Relaxed structures from a DFT study of an adlayer of MoCp on Si-terminated hexagonal MoSi2(10-11)

They can include metastable forms and reference structures, such as a clean host or a free molecule. Learned potentials proposed many of the starting structures, and made any amorphous part.

A slab (C10H10Mo32Si70), relaxed in rev-vdW-DF2 with the first 45 atoms held:
122
Lattice="13.8718 0 0 -5.2924 12.8226 0 0 0 27.5" pbc="T T F"
Si 7.802 1.327 6.018
Si 2.546 1.763 6
Si 3.97 3.891 6.018
Si -1.287 4.328 6
Si 0.137 6.456 6.018
Si 8.752 6.892 6
Si -3.696 9.02 6.018
Si 4.919 9.457 6
Si 6.343 11.585 6.018
Si 1.086 12.021 6
Si 11.927 1.24 6.596
Si 8.094 3.804 6.596
Si 4.261 6.369 6.596
Si 0.429 8.933 6.596
Si -3.404 11.498 6.596
Si 5.538 2.025 7.139
Mo 0.258 2.458 7.148
Si 1.705 4.59 7.139
Mo 10.297 5.023 7.148
Si -2.128 7.154 7.139
Mo 6.464 7.587 7.148
Si 7.911 9.719 7.139
Mo 2.631 10.152 7.148
Si 4.079 12.283 7.139
Mo -1.202 12.716 7.148
Mo 9.633 1.958 7.717
Mo 5.8 4.523 7.717
Mo 1.968 7.087 7.717
Mo -1.865 9.652 7.717
Mo 8.174 12.216 7.717
Mo 7.054 0.176 8.287
Si 1.803 0.589 8.296
Mo 3.221 2.74 8.287
Si 11.842 3.153 8.296
Mo -0.612 5.305 8.287
Si 8.009 5.718 8.296
Mo 9.427 7.869 8.287
Si 4.176 8.282 8.296
Mo 5.594 10.434 8.287
Si 0.343 10.847 8.296
Si 11.172 0.112 8.839
Si 7.34 2.676 8.839
Si 3.507 5.241 8.839
Si -0.326 7.805 8.839
Si -4.159 10.37 8.839
Si 4.675 0.869 9.429
Si 13.307 1.327 9.384
Si 0.847 3.436 9.407
Si 9.473 3.876 9.385
Si 10.885 6.001 9.426
Si 5.645 6.465 9.352
Si 7.07 8.575 9.435
Si 1.803 9.022 9.374
Si 3.22 11.127 9.422
Si -2.031 11.58 9.375
Si 8.798 0.782 10.104
Si 4.961 3.312 10.098
Si 1.137 5.906 10.077
Si -2.699 8.478 10.08
Si 7.33 11.041 10.124
Mo 11.019 1.946 10.493
Mo 7.164 4.526 10.477
Mo 3.356 7.087 10.496
Mo -0.489 9.66 10.468
Mo -4.332 12.229 10.472
Si 2.426 1.553 10.639
Si -1.41 4.133 10.588
Si 8.606 6.689 10.59
Si 4.81 9.268 10.589
Si 0.934 11.814 10.585
Mo 2.692 4.047 11.111
Mo 6.544 1.481 11.166
Mo -1.128 6.629 11.173
Mo 8.939 9.195 11.19
Mo 5.09 11.742 11.228
Mo 0.112 2.267 11.598
Mo 10.101 4.778 11.619
Mo 6.275 7.332 11.582
Mo 2.429 9.901 11.62
Mo -1.418 12.466 11.61
Si 4.929 5.261 11.789
Si -2.77 10.392 11.82
Si 8.745 2.674 11.909
Si 1.118 7.783 11.859
Si 12.586 0.304 11.951
Si 0.405 4.745 12.243
Si 10.422 7.254 12.231
Si 2.713 12.384 12.241
Si 4.224 2.089 12.339
Si 6.584 9.707 12.364
Si 1.618 0.306 12.839
Si 11.732 3.012 12.781
Si 6.368 3.495 12.846
Si 7.853 5.506 12.801
Si 4.03 8.1 12.78
Si -1.168 8.654 12.812
Si 0.186 10.681 12.819
Si 8.657 11.227 12.818
Si 10.257 0.964 12.889
Si 2.646 5.917 12.895
Mo 6.228 11.713 13.713
Mo 4.103 4.053 13.837
H 1.477 2.783 14.759
H 3.683 1.245 15.055
C 2.426 3.109 15.179
C 3.607 2.302 15.302
H 6.439 9.288 15.583
C 6.407 10.373 15.63
H 8.576 10.945 15.607
C 7.533 11.251 15.625
H 12.963 0.673 15.733
C 2.719 4.4 15.704
H 4.208 10.81 15.746
C 5.232 11.177 15.747
C 7.057 12.599 15.717
H 2.022 5.23 15.786
C 5.634 12.546 15.815
H 10.263 0.576 15.929
C 4.632 3.105 15.884
H 5.643 2.783 16.118
C 4.087 4.409 16.116
H 4.622 5.26 16.531

A slab (C15H15Mo33Si70), relaxed in rev-vdW-DF2 with the first 45 atoms held:
133
Lattice="13.8718 0 0 -5.2924 12.8226 0 0 0 27.5" pbc="T T F"
Si 7.802 1.327 6.018
Si 2.546 1.763 6
Si 3.97 3.891 6.018
Si -1.287 4.328 6
Si 0.137 6.456 6.018
Si 8.752 6.892 6
Si -3.696 9.02 6.018
Si 4.919 9.457 6
Si 6.343 11.585 6.018
Si 1.086 12.021 6
Si 11.927 1.24 6.596
Si 8.094 3.804 6.596
Si 4.261 6.369 6.596
Si 0.429 8.933 6.596
Si -3.404 11.498 6.596
Si 5.538 2.025 7.139
Mo 0.258 2.458 7.148
Si 1.705 4.59 7.139
Mo 10.297 5.023 7.148
Si -2.128 7.154 7.139
Mo 6.464 7.587 7.148
Si 7.911 9.719 7.139
Mo 2.631 10.152 7.148
Si 4.079 12.283 7.139
Mo -1.202 12.716 7.148
Mo 9.633 1.958 7.717
Mo 5.8 4.523 7.717
Mo 1.968 7.087 7.717
Mo -1.865 9.652 7.717
Mo 8.174 12.216 7.717
Mo 7.054 0.176 8.287
Si 1.803 0.589 8.296
Mo 3.221 2.74 8.287
Si 11.842 3.153 8.296
Mo -0.612 5.305 8.287
Si 8.009 5.718 8.296
Mo 9.427 7.869 8.287
Si 4.176 8.282 8.296
Mo 5.594 10.434 8.287
Si 0.343 10.847 8.296
Si 11.172 0.112 8.839
Si 7.34 2.676 8.839
Si 3.507 5.241 8.839
Si -0.326 7.805 8.839
Si -4.159 10.37 8.839
Si 4.705 0.862 9.42
Si 13.296 1.313 9.385
Si 0.821 3.435 9.416
Si 9.472 3.893 9.371
Si 10.904 6.008 9.426
Si 5.643 6.457 9.368
Si 7.067 8.562 9.417
Si 1.795 9.015 9.368
Si 3.213 11.141 9.431
Si -2.019 11.589 9.379
Si 8.785 0.781 10.121
Si 4.963 3.317 10.133
Si 1.132 5.912 10.076
Si -2.707 8.476 10.119
Si 7.343 11.047 10.096
Mo 10.99 1.969 10.453
Mo 7.17 4.511 10.518
Mo 3.357 7.076 10.483
Mo -0.501 9.668 10.468
Mo -4.309 12.212 10.487
Si 2.443 1.564 10.597
Si -1.44 4.122 10.615
Si 8.65 6.706 10.601
Si 4.78 9.261 10.563
Si 0.961 11.829 10.622
Mo 2.673 4.045 11.112
Mo 6.591 1.495 11.248
Mo -1.105 6.636 11.174
Mo 8.934 9.194 11.229
Mo 5.089 11.746 11.162
Mo 0.053 2.216 11.611
Mo 10.127 4.792 11.587
Mo 6.299 7.37 11.588
Mo 2.411 9.874 11.607
Mo -1.355 12.514 11.598
Si 4.945 5.287 11.836
Si 12.576 0.119 11.9
Si 8.743 2.836 11.943
Si 1.083 7.784 11.883
Si -2.721 10.533 11.922
Si 0.373 4.71 12.226
Si 6.557 9.842 12.233
Si 4.191 2.133 12.368
Si 10.43 7.164 12.361
Si 2.744 12.243 12.36
Si 1.686 0.43 12.764
Si 10.153 0.942 12.767
Si 11.671 2.865 12.834
Si 7.878 5.529 12.793
Si 2.624 5.953 12.822
Si 4.045 8.145 12.751
Si -1.348 8.646 12.811
Si 0.172 10.572 12.841
Si 8.811 11.222 12.886
Si 6.352 3.473 13.033
Mo 7.763 1.417 13.733
Mo -3.781 9.167 13.716
Mo 3.991 4.104 13.85
H 1.353 2.731 14.612
C 2.22 3.176 15.095
H 3.611 1.427 15.301
H 10.048 0.074 15.37
C 3.431 2.49 15.443
H 1.581 5.298 15.415
C 9.131 0.645 15.498
H 9.857 2.776 15.526
C 2.348 4.532 15.501
C 9.036 2.071 15.623
H 10.131 6.785 15.633
H -1.468 8.251 15.572
C -2.479 8.647 15.607
H 2.273 11.862 15.629
C 7.825 0.095 15.655
C 10.196 7.87 15.66
C -2.836 10.033 15.683
H -2.146 10.873 15.652
H 8.046 8.501 15.817
C 9.099 8.777 15.786
C 9.62 10.107 15.818
C 6.926 1.18 15.883
C 7.681 2.396 15.878
H 9.035 11.016 15.926
H 5.852 1.084 16.022
H 7.297 3.403 16.015
C 4.308 3.436 16.052
C 3.648 4.704 16.065
H 4.059 5.636 16.448
H 5.284 3.233 16.476

A slab (C15H15Mo33Si70), relaxed in rev-vdW-DF2 with the first 45 atoms held:
133
Lattice="13.8718 0 0 -5.2924 12.8226 0 0 0 27.5" pbc="T T F"
Si 7.802 1.327 6.018
Si 2.546 1.763 6
Si 3.97 3.891 6.018
Si -1.287 4.328 6
Si 0.137 6.456 6.018
Si 8.752 6.892 6
Si -3.696 9.02 6.018
Si 4.919 9.457 6
Si 6.343 11.585 6.018
Si 1.086 12.021 6
Si 11.927 1.24 6.596
Si 8.094 3.804 6.596
Si 4.261 6.369 6.596
Si 0.429 8.933 6.596
Si -3.404 11.498 6.596
Si 5.538 2.025 7.139
Mo 0.258 2.458 7.148
Si 1.705 4.59 7.139
Mo 10.297 5.023 7.148
Si -2.128 7.154 7.139
Mo 6.464 7.587 7.148
Si 7.911 9.719 7.139
Mo 2.631 10.152 7.148
Si 4.079 12.283 7.139
Mo -1.202 12.716 7.148
Mo 9.633 1.958 7.717
Mo 5.8 4.523 7.717
Mo 1.968 7.087 7.717
Mo -1.865 9.652 7.717
Mo 8.174 12.216 7.717
Mo 7.054 0.176 8.287
Si 1.803 0.589 8.296
Mo 3.221 2.74 8.287
Si 11.842 3.153 8.296
Mo -0.612 5.305 8.287
Si 8.009 5.718 8.296
Mo 9.427 7.869 8.287
Si 4.176 8.282 8.296
Mo 5.594 10.434 8.287
Si 0.343 10.847 8.296
Si 11.172 0.112 8.839
Si 7.34 2.676 8.839
Si 3.507 5.241 8.839
Si -0.326 7.805 8.839
Si -4.159 10.37 8.839
Si 4.701 0.863 9.428
Si 13.295 1.324 9.375
Si 0.823 3.439 9.417
Si 9.472 3.89 9.381
Si 10.901 5.997 9.422
Si 5.641 6.452 9.378
Si 7.049 8.566 9.413
Si 1.808 9.014 9.37
Si 3.225 11.139 9.432
Si -2.018 11.596 9.364
Si 8.786 0.787 10.121
Si 4.959 3.318 10.142
Si 1.136 5.91 10.079
Si -2.696 8.45 10.085
Si 7.346 11.046 10.078
Mo 10.995 1.973 10.456
Mo 7.166 4.51 10.518
Mo 3.357 7.076 10.484
Mo -0.49 9.668 10.477
Mo -4.306 12.219 10.486
Si 2.437 1.562 10.595
Si -1.438 4.127 10.613
Si 8.649 6.695 10.608
Si 4.791 9.268 10.578
Si 0.968 11.835 10.603
Mo 2.672 4.035 11.116
Mo 8.9 9.184 11.112
Mo -1.102 6.635 11.162
Mo 5.108 11.763 11.178
Mo 6.588 1.491 11.253
Mo 0.042 2.216 11.613
Mo 10.131 4.815 11.593
Mo 6.3 7.382 11.594
Mo 2.42 9.871 11.61
Mo -1.391 12.483 11.602
Si -2.725 10.392 11.779
Si 12.578 0.133 11.854
Si 8.744 2.855 11.95
Si 4.946 5.3 11.859
Si 1.09 7.781 11.892
Si 0.37 4.716 12.232
Si 6.615 9.871 12.244
Si 10.454 7.253 12.321
Si 4.184 2.107 12.371
Si 2.758 12.253 12.357
Si 1.623 0.407 12.761
Si 10.158 0.96 12.768
Si 11.669 2.891 12.833
Si 7.873 5.53 12.777
Si 2.619 5.945 12.827
Si 4.054 8.139 12.752
Si -1.272 8.632 12.844
Si 0.2 10.639 12.801
Si 8.874 11.044 12.892
Si 6.34 3.466 13.036
Mo 7.772 1.426 13.733
Mo 3.973 4.081 13.841
Mo -3.53 9.198 13.84
H 1.317 2.75 14.631
H 7.731 7.904 14.774
C 2.195 3.182 15.105
H 9.956 6.392 15.055
C 8.679 8.241 15.188
H 3.558 1.41 15.306
C 9.869 7.446 15.309
H 10.075 0.117 15.376
C 3.396 2.477 15.446
H 1.596 5.316 15.425
C 9.148 0.672 15.501
H 9.838 2.815 15.537
C 2.351 4.538 15.505
C 9.028 2.096 15.629
H 2.317 11.862 15.625
C 7.851 0.099 15.653
C 8.961 9.536 15.712
H 8.257 10.36 15.793
C 6.932 1.168 15.88
C 7.667 2.397 15.88
C -2.985 8.259 15.889
H 5.86 1.053 16.014
C 4.294 3.409 16.045
H 7.267 3.397 16.019
C 3.658 4.689 16.06
H -1.97 7.948 16.12
C -3.542 9.557 16.121
H 4.087 5.614 16.44
H 5.268 3.188 16.462
H -3.015 10.414 16.534

A slab (C15H15Mo33Si70), relaxed in rev-vdW-DF2 with the first 45 atoms held:
133
Lattice="13.8718 0 0 -5.2924 12.8226 0 0 0 27.5" pbc="T T F"
Si 7.802 1.327 6.018
Si 2.546 1.763 6
Si 3.97 3.891 6.018
Si -1.287 4.328 6
Si 0.137 6.456 6.018
Si 8.752 6.892 6
Si -3.696 9.02 6.018
Si 4.919 9.457 6
Si 6.343 11.585 6.018
Si 1.086 12.021 6
Si 11.927 1.24 6.596
Si 8.094 3.804 6.596
Si 4.261 6.369 6.596
Si 0.429 8.933 6.596
Si -3.404 11.498 6.596
Si 5.538 2.025 7.139
Mo 0.258 2.458 7.148
Si 1.705 4.59 7.139
Mo 10.297 5.023 7.148
Si -2.128 7.154 7.139
Mo 6.464 7.587 7.148
Si 7.911 9.719 7.139
Mo 2.631 10.152 7.148
Si 4.079 12.283 7.139
Mo -1.202 12.716 7.148
Mo 9.633 1.958 7.717
Mo 5.8 4.523 7.717
Mo 1.968 7.087 7.717
Mo -1.865 9.652 7.717
Mo 8.174 12.216 7.717
Mo 7.054 0.176 8.287
Si 1.803 0.589 8.296
Mo 3.221 2.74 8.287
Si 11.842 3.153 8.296
Mo -0.612 5.305 8.287
Si 8.009 5.718 8.296
Mo 9.427 7.869 8.287
Si 4.176 8.282 8.296
Mo 5.594 10.434 8.287
Si 0.343 10.847 8.296
Si 11.172 0.112 8.839
Si 7.34 2.676 8.839
Si 3.507 5.241 8.839
Si -0.326 7.805 8.839
Si -4.159 10.37 8.839
Si 4.701 0.862 9.427
Si 13.295 1.323 9.376
Si 0.822 3.439 9.417
Si 9.472 3.89 9.381
Si 10.901 5.997 9.422
Si 5.641 6.452 9.378
Si 7.049 8.566 9.413
Si 1.807 9.014 9.369
Si 3.225 11.139 9.432
Si -2.018 11.596 9.364
Si 8.786 0.787 10.121
Si 4.959 3.317 10.14
Si 1.136 5.91 10.078
Si -2.697 8.451 10.087
Si 7.345 11.046 10.078
Mo 10.995 1.973 10.456
Mo 7.166 4.509 10.518
Mo 3.357 7.076 10.484
Mo -0.491 9.667 10.478
Mo -4.306 12.218 10.486
Si 2.437 1.562 10.595
Si -1.438 4.127 10.613
Si 8.648 6.695 10.607
Si 4.79 9.268 10.577
Si 0.968 11.835 10.603
Mo 2.672 4.035 11.114
Mo 8.899 9.184 11.113
Mo -1.101 6.636 11.164
Mo 5.107 11.763 11.177
Mo 6.587 1.49 11.251
Mo 0.042 2.215 11.613
Mo 10.13 4.815 11.593
Mo 6.297 7.38 11.595
Mo 2.419 9.871 11.61
Mo -1.389 12.484 11.6
Si -2.726 10.395 11.784
Si 12.579 0.13 11.858
Si 4.944 5.296 11.855
Si 1.087 7.784 11.89
Si 8.743 2.855 11.951
Si 0.371 4.716 12.232
Si 6.613 9.869 12.243
Si 10.452 7.252 12.321
Si 4.186 2.108 12.369
Si 2.757 12.253 12.356
Si 1.628 0.406 12.758
Si 10.157 0.96 12.769
Si 11.668 2.89 12.833
Si 7.872 5.529 12.777
Si 2.62 5.944 12.826
Si 4.051 8.139 12.754
Si -1.275 8.634 12.848
Si 0.2 10.639 12.802
Si 8.871 11.045 12.892
Si 6.34 3.463 13.038
Mo 7.771 1.424 13.733
Mo 3.973 4.081 13.844
Mo -3.539 9.194 13.839
H 1.308 2.752 14.607
H 7.703 7.941 14.778
H 9.902 6.387 15.04
C 2.185 3.18 15.088
C 8.66 8.257 15.19
H 3.54 1.403 15.291
C 9.835 7.441 15.3
H 10.079 0.13 15.38
C 3.382 2.47 15.434
H 1.587 5.313 15.417
C 9.146 0.676 15.503
H 9.817 2.825 15.547
C 2.34 4.532 15.498
C 7.853 0.091 15.649
C 9.013 2.098 15.634
H 2.329 11.852 15.616
C 8.967 9.544 15.719
H 8.279 10.38 15.809
C 6.924 1.152 15.876
C 7.648 2.387 15.881
C -3.001 8.232 15.881
H 5.852 1.027 16.003
C 4.277 3.396 16.045
H 7.238 3.382 16.023
C 3.643 4.677 16.063
H -1.992 7.899 16.106
C -3.534 9.538 16.124
H 5.247 3.17 16.47
H 4.072 5.599 16.451
H -2.989 10.382 16.541

A slab (C15H15Mo33Si70), relaxed in rev-vdW-DF2 with the first 45 atoms held:
133
Lattice="13.8718 0 0 -5.2924 12.8226 0 0 0 27.5" pbc="T T F"
Si 7.802 1.327 6.018
Si 2.546 1.763 6
Si 3.97 3.891 6.018
Si -1.287 4.328 6
Si 0.137 6.456 6.018
Si 8.752 6.892 6
Si -3.696 9.02 6.018
Si 4.919 9.457 6
Si 6.343 11.585 6.018
Si 1.086 12.021 6
Si 11.927 1.24 6.596
Si 8.094 3.804 6.596
Si 4.261 6.369 6.596
Si 0.429 8.933 6.596
Si -3.404 11.498 6.596
Si 5.538 2.025 7.139
Mo 0.258 2.458 7.148
Si 1.705 4.59 7.139
Mo 10.297 5.023 7.148
Si -2.128 7.154 7.139
Mo 6.464 7.587 7.148
Si 7.911 9.719 7.139
Mo 2.631 10.152 7.148
Si 4.079 12.283 7.139
Mo -1.202 12.716 7.148
Mo 9.633 1.958 7.717
Mo 5.8 4.523 7.717
Mo 1.968 7.087 7.717
Mo -1.865 9.652 7.717
Mo 8.174 12.216 7.717
Mo 7.054 0.176 8.287
Si 1.803 0.589 8.296
Mo 3.221 2.74 8.287
Si 11.842 3.153 8.296
Mo -0.612 5.305 8.287
Si 8.009 5.718 8.296
Mo 9.427 7.869 8.287
Si 4.176 8.282 8.296
Mo 5.594 10.434 8.287
Si 0.343 10.847 8.296
Si 11.172 0.112 8.839
Si 7.34 2.676 8.839
Si 3.507 5.241 8.839
Si -0.326 7.805 8.839
Si -4.159 10.37 8.839
Si 4.708 0.859 9.406
Si 13.294 1.319 9.364
Si 0.82 3.446 9.412
Si 9.491 3.89 9.364
Si 10.91 6 9.43
Si 5.63 6.447 9.387
Si 7.026 8.565 9.412
Si 1.813 9.009 9.379
Si 3.234 11.132 9.434
Si -2.023 11.588 9.38
Si 8.783 0.765 10.122
Si 4.974 3.314 10.086
Si 1.121 5.9 10.105
Si -2.703 8.458 10.109
Si 7.357 11.038 10.087
Si 2.475 1.557 10.44
Mo 11.002 1.968 10.482
Mo 7.193 4.512 10.499
Mo 3.329 7.059 10.504
Mo -0.497 9.669 10.486
Mo -4.312 12.244 10.536
Si -1.42 4.13 10.601
Si 8.649 6.676 10.586
Si 4.774 9.254 10.595
Si 0.972 11.821 10.62
Mo 2.687 4.042 11.065
Mo 8.87 9.136 11.088
Mo 6.509 1.486 11.163
Mo -1.085 6.644 11.205
Mo 5.117 11.764 11.191
Mo 0.053 2.224 11.607
Mo 10.126 4.799 11.584
Mo 6.261 7.348 11.615
Mo 2.422 9.892 11.623
Mo -1.386 12.529 11.609
Si 8.771 2.737 11.838
Si 5.037 5.163 11.811
Si 1.048 7.852 11.792
Si -2.764 10.453 11.841
Si 12.625 0.101 11.868
Si 0.302 4.694 12.32
Si 10.423 7.242 12.326
Si 6.593 9.826 12.257
Si 4.229 2.293 12.405
Si 2.774 12.331 12.351
Si 2.033 1.072 12.748
Si 11.68 2.946 12.795
Si 7.883 5.547 12.769
Si 4.019 8.12 12.833
Si 0.183 10.643 12.803
Si 10.196 0.943 12.855
Si 2.929 5.862 12.91
Si -1.316 8.668 12.864
Si 8.784 10.929 12.868
Si 6.499 3.401 12.955
Mo 2.094 3.548 13.683
Mo 7.906 1.469 13.825
Mo -3.583 9.18 13.846
H 5.31 0.287 14.925
H 7.711 7.873 14.864
H 9.948 6.367 15.079
H 2.186 11.517 15.117
C 6.288 0.595 15.29
H -0.442 3.269 15.327
C 9.864 7.421 15.336
C 8.67 8.211 15.251
C 2.155 12.577 15.358
H 1.248 1.169 15.511
C 0.633 3.327 15.474
C 1.529 2.219 15.551
C 1.4 4.52 15.649
H 1.008 5.534 15.665
C 6.657 1.888 15.767
C 2.848 2.725 15.754
C 2.773 4.145 15.818
C 8.963 9.506 15.765
C 8.531 0.535 15.86
H 3.747 2.123 15.851
H 6.003 2.751 15.865
C -2.975 8.239 15.883
H 8.257 10.326 15.866
H 9.543 0.181 16.039
H 3.608 4.823 15.974
C 8.046 1.86 16.102
H -1.953 7.93 16.086
C -3.529 9.535 16.134
H 8.629 2.7 16.472
H -2.992 10.39 16.538

A slab (C20H20Mo34Si70), relaxed in rev-vdW-DF2 with the first 45 atoms held:
144
Lattice="13.8718 0 0 -5.2924 12.8226 0 0 0 27.5" pbc="T T F"
Si 7.802 1.327 6.018
Si 2.546 1.763 6
Si 3.97 3.891 6.018
Si -1.287 4.328 6
Si 0.137 6.456 6.018
Si 8.752 6.892 6
Si -3.696 9.02 6.018
Si 4.919 9.457 6
Si 6.343 11.585 6.018
Si 1.086 12.021 6
Si 11.927 1.24 6.596
Si 8.094 3.804 6.596
Si 4.261 6.369 6.596
Si 0.429 8.933 6.596
Si -3.404 11.498 6.596
Si 5.538 2.025 7.139
Mo 0.258 2.458 7.148
Si 1.705 4.59 7.139
Mo 10.297 5.023 7.148
Si -2.128 7.154 7.139
Mo 6.464 7.587 7.148
Si 7.911 9.719 7.139
Mo 2.631 10.152 7.148
Si 4.079 12.283 7.139
Mo -1.202 12.716 7.148
Mo 9.633 1.958 7.717
Mo 5.8 4.523 7.717
Mo 1.968 7.087 7.717
Mo -1.865 9.652 7.717
Mo 8.174 12.216 7.717
Mo 7.054 0.176 8.287
Si 1.803 0.589 8.296
Mo 3.221 2.74 8.287
Si 11.842 3.153 8.296
Mo -0.612 5.305 8.287
Si 8.009 5.718 8.296
Mo 9.427 7.869 8.287
Si 4.176 8.282 8.296
Mo 5.594 10.434 8.287
Si 0.343 10.847 8.296
Si 11.172 0.112 8.839
Si 7.34 2.676 8.839
Si 3.507 5.241 8.839
Si -0.326 7.805 8.839
Si -4.159 10.37 8.839
Si -0.542 1.356 9.347
Si 1.79 9.013 9.326
Si 4.705 0.863 9.434
Si 0.881 3.448 9.402
Si 9.468 3.892 9.367
Si 10.869 6 9.41
Si 5.635 6.45 9.361
Si 7.083 8.546 9.407
Si 3.199 11.121 9.409
Si -2.032 11.575 9.385
Si 8.836 0.755 10.132
Si 4.954 3.338 10.128
Si 1.128 5.889 10.142
Si -2.721 8.473 10.092
Si 7.343 10.999 10.071
Mo 11.043 1.997 10.515
Mo 7.164 4.525 10.456
Mo 3.329 7.111 10.522
Si 4.83 9.239 10.525
Mo -0.486 9.642 10.481
Mo -4.335 12.223 10.492
Si 2.466 1.594 10.581
Si 8.619 6.679 10.614
Si 0.978 11.814 10.602
Si -1.39 4.102 10.679
Mo -1.172 6.594 11.1
Mo 5.037 11.677 11.105
Mo 6.588 1.488 11.214
Mo 8.897 9.216 11.222
Mo 2.772 4.085 11.289
Mo 2.446 9.905 11.547
Si 12.51 0.193 11.594
Mo 0.172 2.23 11.576
Mo 10.074 4.811 11.605
Mo 6.308 7.349 11.565
Mo -1.421 12.44 11.631
Si 8.723 2.737 11.721
Si 1.063 7.852 11.829
Si 4.955 5.37 11.912
Si -2.691 10.305 11.935
Si 10.407 7.274 12.258
Si 2.789 12.345 12.306
Si 4.223 2.007 12.405
Si 0.362 4.684 12.358
Si 6.478 9.728 12.364
Si 1.75 0.473 12.736
Si 0.207 10.613 12.747
Si 6.357 3.504 12.789
Si 7.837 5.442 12.83
Si 4.122 8.117 12.784
Si -1.254 8.482 12.86
Si 8.81 11.072 12.85
Si 12 2.28 12.996
Si 2.545 6.116 13.08
Si 6.127 11.974 13.499
Mo 4.156 10.62 13.726
Mo 3.969 4.043 13.772
Mo 0.141 6.644 13.848
Mo 13.467 0.319 14.073
H 11.655 4.854 14.603
H 1.88 9.084 15.01
C -1.454 5.461 15.088
H 1.74 11.773 15.179
H 0.244 4.016 15.334
H 6.149 5.548 15.309
H -2.466 7.443 15.316
C 2.685 9.75 15.318
H 6.353 2.843 15.38
C 2.617 11.167 15.397
H 1.45 2.195 15.537
C 5.439 3.42 15.51
C 5.341 4.852 15.522
C -0.145 5.018 15.479
C -1.579 6.828 15.45
C 4.016 9.352 15.681
H -3.229 12.4 15.684
C 1.079 0.011 15.846
C 0.754 1.403 15.792
C 4.152 2.88 15.804
H 4.385 8.332 15.756
C 3.897 11.654 15.799
H 3.91 1.825 15.899
C 4.007 5.191 15.85
H 3.611 6.197 15.947
C 3.267 3.981 16.012
C -0.344 7.247 16.041
C 4.758 10.527 15.983
H 4.149 12.7 15.957
C -0.635 1.542 16.069
H 12.677 2.471 16.119
C 0.534 6.12 16.078
C 8.467 12.111 16.147
C 12.7 0.239 16.277
H 2.22 3.919 16.287
H 5.795 10.55 16.305
H 8.389 11.034 16.27
H -0.127 8.242 16.422
H 11.672 0.02 16.548
H 1.528 6.111 16.512

A slab (C20H20Mo34Si70), relaxed in rev-vdW-DF2 with the first 45 atoms held:
144
Lattice="13.8718 0 0 -5.2924 12.8226 0 0 0 27.5" pbc="T T F"
Si 7.802 1.327 6.018
Si 2.546 1.763 6
Si 3.97 3.891 6.018
Si -1.287 4.328 6
Si 0.137 6.456 6.018
Si 8.752 6.892 6
Si -3.696 9.02 6.018
Si 4.919 9.457 6
Si 6.343 11.585 6.018
Si 1.086 12.021 6
Si 11.927 1.24 6.596
Si 8.094 3.804 6.596
Si 4.261 6.369 6.596
Si 0.429 8.933 6.596
Si -3.404 11.498 6.596
Si 5.538 2.025 7.139
Mo 0.258 2.458 7.148
Si 1.705 4.59 7.139
Mo 10.297 5.023 7.148
Si -2.128 7.154 7.139
Mo 6.464 7.587 7.148
Si 7.911 9.719 7.139
Mo 2.631 10.152 7.148
Si 4.079 12.283 7.139
Mo -1.202 12.716 7.148
Mo 9.633 1.958 7.717
Mo 5.8 4.523 7.717
Mo 1.968 7.087 7.717
Mo -1.865 9.652 7.717
Mo 8.174 12.216 7.717
Mo 7.054 0.176 8.287
Si 1.803 0.589 8.296
Mo 3.221 2.74 8.287
Si 11.842 3.153 8.296
Mo -0.612 5.305 8.287
Si 8.009 5.718 8.296
Mo 9.427 7.869 8.287
Si 4.176 8.282 8.296
Mo 5.594 10.434 8.287
Si 0.343 10.847 8.296
Si 11.172 0.112 8.839
Si 7.34 2.676 8.839
Si 3.507 5.241 8.839
Si -0.326 7.805 8.839
Si -4.159 10.37 8.839
Si -0.544 1.354 9.342
Si 1.789 9.01 9.329
Si 4.703 0.865 9.435
Si 0.882 3.449 9.403
Si 9.47 3.892 9.372
Si 10.871 5.999 9.412
Si 5.635 6.451 9.364
Si 7.085 8.549 9.409
Si 3.199 11.12 9.409
Si -2.032 11.575 9.384
Si 8.833 0.754 10.132
Si 4.952 3.34 10.13
Si -2.721 8.474 10.092
Si 7.341 11.003 10.078
Si 1.124 5.885 10.154
Mo 11.039 1.996 10.498
Mo 7.164 4.528 10.455
Mo 3.328 7.107 10.524
Si 4.829 9.239 10.53
Mo -0.485 9.64 10.483
Mo -4.335 12.219 10.491
Si 2.46 1.594 10.576
Si 8.617 6.68 10.62
Si 0.979 11.817 10.596
Si -1.387 4.103 10.672
Mo -1.172 6.594 11.108
Mo 5.035 11.678 11.105
Mo 6.588 1.491 11.214
Mo 8.899 9.221 11.231
Mo 2.772 4.08 11.293
Mo 2.446 9.906 11.547
Si 12.493 0.209 11.596
Mo 0.163 2.229 11.566
Mo 10.079 4.806 11.615
Mo 6.308 7.355 11.569
Mo -1.424 12.442 11.63
Si 8.725 2.735 11.724
Si 4.944 5.383 11.917
Si 1.074 7.851 11.854
Si -2.7 10.315 11.93
Si 10.41 7.276 12.254
Si 2.791 12.342 12.309
Si 4.221 2.002 12.403
Si 0.33 4.667 12.391
Si 6.485 9.74 12.367
Si 1.739 0.482 12.731
Si 0.208 10.646 12.738
Si 6.355 3.515 12.768
Si 7.84 5.448 12.834
Si 4.11 8.116 12.783
Si -1.236 8.487 12.849
Si 8.802 11.098 12.864
Si 11.961 2.358 12.961
Si 2.524 6.087 13.096
Si 6.133 11.981 13.509
Mo 4.165 10.611 13.725
Mo 3.99 4.029 13.774
Mo 0.132 6.64 13.86
Mo 13.451 0.389 14.055
H 11.131 6.521 14.968
H 1.703 9.376 14.978
H -1.331 4.245 15.068
H 6.648 3.349 15.328
C -1.714 6.429 15.316
C 2.603 9.899 15.294
H 1.98 12.052 15.272
H 0.539 2.877 15.387
C -0.962 5.223 15.371
H 5.77 5.903 15.38
C 2.756 11.308 15.437
H 2.224 0.759 15.546
C 5.617 3.661 15.467
C 5.161 5.018 15.546
C 3.856 9.283 15.627
C 1.155 0.746 15.739
C 0.273 1.87 15.688
C 4.516 2.796 15.728
H 4.051 8.215 15.669
H 4.553 1.71 15.758
C -0.889 7.488 15.813
C 4.098 11.57 15.846
C 3.783 4.983 15.907
C 0.33 5.532 15.901
H -1.184 8.528 15.919
C 12.837 1.415 16.047
C 3.385 3.616 16.01
C 4.777 10.315 15.961
H 11.946 2.031 16.13
H 1.125 4.827 16.102
H 3.149 5.848 16.082
C -4.902 12.42 16.11
H 4.51 12.553 16.063
C 0.373 6.934 16.17
H -4.518 11.411 16.232
C 12.915 0.013 16.306
H 2.403 3.243 16.282
H 5.812 10.162 16.256
H 1.213 7.482 16.593
H 6.809 12.202 16.643
